Relaxed structures: Pnma GeS(100) on R-3m RbSmO2(10-11)

6 cells of GeS(100) on 4 of RbSmO2(10-11), with [001] along [2-31-1]; the film is strained by +3.4% and −4.5% in the plane and +0.2% along its normal. The learned potential PET-MAD placed the film on the substrate, for up to three pairs of terminations. DFT then relaxed up to 6 Å on each side of the interface, with the rest of the substrate held and the rest of the film rigid, and the same atoms of each slab alone.

The interface (60 Ge, 48 O, 24 Rb, 60 S and 24 Sm atoms), relaxed in r2SCAN+rVV10:
216
Lattice="-5.358 -6.5847 0 8.9301 -6.5847 0 0 0 60.48" pbc="T T F"
Rb -1.782 -8.197 7.505
Rb 5.362 -8.197 7.505
O -0.067 -6.977 9.198
O 7.077 -6.977 9.198
O -3.504 -6.948 9.174
O 3.64 -6.948 9.174
Sm 3.568 -12.582 10.038
Sm 1.782 -5.997 10.038
Sm -1.783 -5.891 10.123
Sm 5.361 -5.891 10.123
O 1.812 -11.194 10.837
O -3.598 -4.587 10.825
O 0.026 -4.609 10.837
O 3.546 -4.587 10.825
Rb 3.56 -9.013 11.132
Rb 1.773 -2.429 11.132
Rb 0.012 -8.993 11.177
Rb -1.774 -2.408 11.177
O -1.788 -6.699 12.124
O 1.791 -6.727 12.081
O 5.356 -6.699 12.124
O 0.005 -0.143 12.081
Sm -3.582 -5.42 12.94
Sm 0.008 -5.422 12.945
Sm 3.562 -5.42 12.94
Sm 7.152 -5.422 12.945
O 3.571 -10.783 13.769
O -1.787 -4.194 13.763
O 1.785 -4.199 13.769
O 5.357 -4.194 13.763
Rb -1.786 -8.523 14.35
Rb 1.786 -8.523 14.35
Rb 5.358 -8.523 14.35
Rb 0 -1.938 14.35
O -3.572 -6.314 15.044
O 0 -6.314 15.044
O 3.572 -6.314 15.044
O 7.144 -6.314 15.044
Sm 3.572 -11.573 15.878
Sm -1.786 -4.988 15.878
Sm 1.786 -4.988 15.878
Sm 5.358 -4.988 15.878
O 1.786 -10.247 16.712
O 5.358 -10.247 16.712
O 0 -3.662 16.712
O 3.572 -3.662 16.712
Rb 0 -8.038 17.405
Rb 3.572 -8.038 17.405
Rb 7.144 -8.038 17.405
Rb 1.786 -1.453 17.405
O 3.572 -12.414 18.099
O -1.786 -5.829 18.099
O 1.786 -5.829 18.099
O 5.358 -5.829 18.099
Sm 1.786 -11.088 18.933
Sm -3.572 -4.503 18.933
Sm 0 -4.503 18.933
Sm 3.572 -4.503 18.933
O 0 -9.762 19.767
O 3.572 -9.762 19.767
O -1.786 -3.178 19.767
O 1.786 -3.178 19.767
Rb -1.786 -7.554 20.461
Rb 1.786 -7.554 20.461
Rb 5.358 -7.554 20.461
Rb 0 -0.969 20.461
O -0.025 -5.352 21.126
O -3.583 -5.337 21.138
O 7.138 -5.336 21.128
O 3.587 -5.367 21.151
Sm 3.557 -10.608 21.984
Sm -1.785 -4.065 21.972
Sm 1.779 -4.068 21.983
Sm 5.345 -4.058 21.974
O 3.568 -2.763 22.811
O -0.014 -2.73 22.809
O 1.782 -9.264 22.856
O 5.336 -9.324 22.868
Rb 7.186 -7.075 23.404
Rb -3.649 -7.05 23.528
Rb 0.018 -7.021 23.556
Rb 3.549 -7.028 23.887
O 3.506 -11.405 24.15
O 1.745 -4.87 24.137
O -1.819 -4.916 24.199
O 5.429 -4.905 24.213
Sm 5.402 -10.189 24.942
Sm 1.692 -10.02 24.958
Sm 3.529 -3.512 24.955
Sm 0.019 -3.387 24.977
O 7.067 -8.861 25.522
O -0.074 -8.848 25.566
O 1.822 -2.235 25.559
O 3.581 -9.091 26.169
Rb -1.809 -6.855 26.435
Rb 6.458 -6.556 26.49
Ge 4.03 -8.386 27.772
S 5.085 -10.488 28.756
Ge 1.545 -5.938 28.785
Ge -1.378 -3.585 28.815
Ge -1.073 -9.179 28.886
S 1.804 -8.373 28.923
Ge -4.164 -7.097 28.876
Ge 1.951 -11.305 28.968
S 4.867 -4.914 29.04
S 1.713 -2.853 29.124
S -0.815 -5.961 29.212
S 7.766 -7.149 29.26
S 4.867 -7.75 31.143
S -3.682 -6.576 31.149
S 1.979 -5.575 31.101
S 2.318 -10.948 31.211
Ge 4.8 -10.714 31.186
S -0.761 -8.817 31.219
S -1.142 -3.336 31.175
Ge 1.739 -8.589 31.354
Ge 4.423 -5.483 31.439
Ge 1.371 -3.212 31.431
Ge -1.282 -6.476 31.549
Ge 7.187 -7.597 31.619
Ge 3.806 -8.957 34.079
Ge 0.83 -6.763 34.079
Ge 6.485 -5.665 34.079
Ge -2.147 -4.568 34.079
Ge 3.509 -3.47 34.079
Ge 0.532 -1.275 34.079
S 3.581 -12.095 34.358
S 0.604 -9.9 34.358
S 6.26 -8.802 34.358
S -2.372 -7.705 34.358
S 3.284 -6.607 34.358
S 0.307 -4.412 34.358
S 3.431 -9.349 36.445
S 0.455 -7.154 36.445
S 6.11 -6.056 36.445
S -2.522 -4.959 36.445
S 3.134 -3.861 36.445
S 0.157 -1.667 36.445
Ge 3.95 -11.7 36.727
Ge 0.973 -9.505 36.727
Ge 6.629 -8.407 36.727
Ge -2.004 -7.31 36.727
Ge 3.652 -6.213 36.727
Ge 0.675 -4.018 36.727
Ge 1.81 -11.344 39.347
Ge -1.167 -9.149 39.347
Ge 4.489 -8.051 39.347
Ge -4.144 -6.954 39.347
Ge 1.512 -5.856 39.347
Ge -1.465 -3.662 39.347
S 5.014 -10.4 39.633
S 2.037 -8.205 39.633
S 7.693 -7.108 39.633
S -0.939 -6.01 39.633
S 4.716 -4.913 39.633
S 1.74 -2.718 39.633
S 2.192 -10.952 41.711
S -0.785 -8.757 41.711
S 4.871 -7.66 41.711
S -3.761 -6.562 41.711
S 1.895 -5.465 41.711
S -1.082 -3.27 41.711
Ge 4.646 -10.797 41.998
Ge 1.67 -8.602 41.998
Ge 7.325 -7.505 41.998
Ge -1.307 -6.407 41.998
Ge 4.349 -5.31 41.998
Ge 1.372 -3.115 41.998
Ge 3.806 -8.957 44.617
Ge 0.83 -6.763 44.617
Ge 6.485 -5.665 44.617
Ge -2.147 -4.568 44.617
Ge 3.509 -3.47 44.617
Ge 0.532 -1.275 44.617
S 3.581 -12.095 44.895
S 0.604 -9.9 44.895
S 6.26 -8.802 44.895
S -2.372 -7.705 44.895
S 3.284 -6.607 44.895
S 0.307 -4.412 44.895
S 3.431 -9.349 46.983
S 0.455 -7.154 46.983
S 6.11 -6.056 46.983
S -2.522 -4.959 46.983
S 3.134 -3.861 46.983
S 0.157 -1.667 46.983
Ge 3.95 -11.7 47.264
Ge 0.973 -9.505 47.264
Ge 6.629 -8.407 47.264
Ge -2.004 -7.31 47.264
Ge 3.652 -6.213 47.264
Ge 0.675 -4.018 47.264
Ge 1.922 -11.343 50.007
Ge -1.055 -9.148 50.007
Ge 4.601 -8.05 50.007
Ge -4.032 -6.953 50.007
Ge 1.624 -5.856 50.007
Ge -1.352 -3.661 50.007
S 5.119 -10.403 50.294
S 2.143 -8.208 50.294
S 7.798 -7.111 50.294
S -0.834 -6.013 50.294
S 4.822 -4.916 50.294
S 1.845 -2.721 50.294
S 2.303 -10.944 52.342
S -0.674 -8.749 52.342
S 4.982 -7.652 52.342
S -3.651 -6.554 52.342
S 2.005 -5.457 52.342
S -0.972 -3.262 52.342
Ge 4.754 -10.779 52.638
Ge 1.777 -8.584 52.638
Ge 7.433 -7.486 52.638
Ge -1.2 -6.389 52.638
Ge 4.456 -5.292 52.638
Ge 1.479 -3.097 52.638

The strained slab of Pnma GeS(100) alone (60 Ge and 60 S atoms), relaxed in r2SCAN+rVV10:
120
Lattice="-5.358 -6.5847 0 8.9301 -6.5847 0 0 0 38.4" pbc="T T F"
Ge 4.264 -8.456 7.276
Ge 1.288 -6.261 7.278
Ge 6.944 -5.165 7.279
Ge -1.69 -4.066 7.279
Ge 3.966 -2.968 7.279
Ge 0.99 -0.774 7.277
S 4.795 -10.816 7.554
S 1.818 -8.621 7.555
S 7.474 -7.526 7.554
S -1.158 -6.426 7.554
S 4.497 -5.329 7.554
S 1.52 -3.134 7.554
S 1.958 -11.371 9.617
S -1.018 -9.174 9.617
S 4.636 -8.08 9.616
S -3.996 -6.982 9.616
S 1.659 -5.883 9.617
S -1.316 -3.688 9.617
Ge 4.407 -11.211 9.9
Ge 1.431 -9.016 9.902
Ge 7.086 -7.918 9.901
Ge -1.547 -6.82 9.901
Ge 4.109 -5.724 9.9
Ge 1.133 -3.528 9.902
Ge 3.479 -9.367 12.607
Ge 0.503 -7.172 12.607
Ge 6.158 -6.075 12.607
Ge -2.474 -4.977 12.607
Ge 3.182 -3.88 12.607
Ge 0.205 -1.685 12.607
S 3.254 -12.505 12.886
S 0.277 -10.31 12.886
S 5.933 -9.212 12.886
S -2.699 -8.115 12.886
S 2.956 -7.017 12.886
S -0.02 -4.822 12.886
S 3.104 -9.759 14.973
S 0.128 -7.564 14.973
S 5.783 -6.466 14.973
S -2.849 -5.369 14.973
S 2.807 -4.271 14.973
S -0.17 -2.076 14.973
Ge 3.623 -12.11 15.255
Ge 0.646 -9.915 15.255
Ge 6.302 -8.817 15.255
Ge -2.331 -7.72 15.255
Ge 3.325 -6.622 15.255
Ge 0.348 -4.427 15.255
Ge 4.162 -8.461 17.876
Ge 1.185 -6.266 17.876
Ge 6.841 -5.169 17.876
Ge -1.792 -4.071 17.876
Ge 3.864 -2.974 17.876
Ge 0.887 -0.779 17.876
S 4.687 -10.81 18.162
S 1.71 -8.615 18.162
S 7.366 -7.518 18.162
S -1.266 -6.42 18.162
S 4.389 -5.323 18.162
S 1.413 -3.128 18.162
S 1.865 -11.362 20.239
S -1.112 -9.167 20.239
S 4.544 -8.069 20.239
S -4.088 -6.972 20.239
S 1.567 -5.875 20.239
S -1.409 -3.68 20.239
Ge 4.319 -11.207 20.527
Ge 1.343 -9.012 20.527
Ge 6.998 -7.915 20.527
Ge -1.634 -6.817 20.527
Ge 4.022 -5.72 20.527
Ge 1.045 -3.525 20.527
Ge 3.479 -9.367 23.145
Ge 0.503 -7.172 23.145
Ge 6.158 -6.075 23.145
Ge -2.474 -4.977 23.145
Ge 3.182 -3.88 23.145
Ge 0.205 -1.685 23.145
S 3.254 -12.505 23.424
S 0.277 -10.31 23.424
S 5.933 -9.212 23.424
S -2.699 -8.115 23.424
S 2.956 -7.017 23.424
S -0.02 -4.822 23.424
S 3.104 -9.759 25.512
S 0.128 -7.564 25.512
S 5.783 -6.466 25.512
S -2.849 -5.369 25.512
S 2.807 -4.271 25.512
S -0.17 -2.076 25.512
Ge 3.623 -12.11 25.793
Ge 0.646 -9.915 25.793
Ge 6.302 -8.817 25.793
Ge -2.331 -7.72 25.793
Ge 3.325 -6.622 25.793
Ge 0.348 -4.427 25.793
Ge 4.274 -8.46 28.535
Ge 1.297 -6.265 28.535
Ge 6.953 -5.168 28.535
Ge -1.68 -4.07 28.535
Ge 3.976 -2.973 28.535
Ge 0.999 -0.778 28.535
S 4.792 -10.813 28.822
S 1.816 -8.618 28.822
S 7.471 -7.521 28.822
S -1.161 -6.423 28.822
S 4.495 -5.326 28.822
S 1.518 -3.131 28.822
S 1.976 -11.354 30.871
S -1.001 -9.159 30.871
S 4.655 -8.062 30.871
S -3.978 -6.964 30.871
S 1.678 -5.867 30.871
S -1.299 -3.672 30.871
Ge 4.427 -11.189 31.166
Ge 1.45 -8.994 31.166
Ge 7.106 -7.896 31.166
Ge -1.527 -6.799 31.166
Ge 4.129 -5.701 31.166
Ge 1.152 -3.506 31.166
